Tetragonal CuHg2InSe4 from first principles

This crystal was modelled from CuHg2GaSe4 (I-42m; itself a constructed crystal) by replacing Ga by In.

Structure relaxed by r2SCAN in our DFT code. Relaxed separately: the hybrid HSE06 (our DFT code), PBEsol (our DFT code) and the machine-learned potential PET-OMat-S.

Computing times, on virtual CPUs of a shared AMD EPYC server
Method | k-points | One run
r2SCAN (our DFT code) | 6×6×6 | 1.7 min on 1 CPU
r2SCAN (GPAW) | 6×6×6 | not given
PBEsol (our DFT code) | 6×6×6 | 69 s on 1 CPU
rSCAN (GPAW) | 6×6×6 | not given
HSE06 (our DFT code) | 3×3×3 | 1.7 min on 1 CPU
PET-OMat-S | n/a | under 1 s on 1 CPU
One run is the wall time to compute the 8-atom cell from scratch, at fixed geometry with those k-points, plus any analysis of its bands, orbitals and charges, which differs between methods. Semilocal runs correct the energies, forces and stresses of HSE06 (our DFT code) for a coarse k-mesh, and a single run's time leaves them out.

Spin-orbit coupling is left out of the properties listed below, though the crystal holds Hg. The HSE06 k-mesh is coarse, which can put its gap about 0.1 eV off.

The crystal is tetragonal, I-42m (No. 121), with a = 5.957 Å, c = 12.157 Å. Its sites are Cu 2a (0, 0, 0); In 2b (0, 0, 1/2); Se 8i (0.265, 0.265, 0.3858); Hg 4d (0, 1/2, 1/4). In has 4 Se at 2.63 Å; Cu has 4 Se at 2.42 Å; Hg has 4 Se at 2.68 Å.

At 0 K, r2SCAN finds no imaginary vibration at the zone centre.

Band gap (eV): r2SCAN gives 0.00, HSE06 gives 0.31, PBEsol gives 0.00
Formation energy (eV/atom): r2SCAN gives −0.407, HSE06 gives −0.452, PBEsol gives −0.308, PET-OMat-S gives −0.315
Volume per atom (Å³): r2SCAN gives 26.96, HSE06 gives 27.05, PBEsol gives 26.35, PET-OMat-S gives 27.95
Bulk modulus (GPa): PBEsol gives 57, PET-OMat-S gives 47
Harmonic-mean electron mass (m_e): HSE06 gives 0.032
Harmonic-mean hole mass (m_e): HSE06 gives 0.09
Shear modulus (GPa): PBEsol gives 18, PET-OMat-S gives 17
Debye temperature from elasticity (K): PBEsol gives 180, PET-OMat-S gives 178
Highest TO phonon at Γ (cm⁻¹): r2SCAN gives 196, PBEsol gives 198, PET-OMat-S gives 184

It has no band gap in r2SCAN. The hybrid r2SCANh in our DFT code has no result, as its electronic state failed the program's own checks.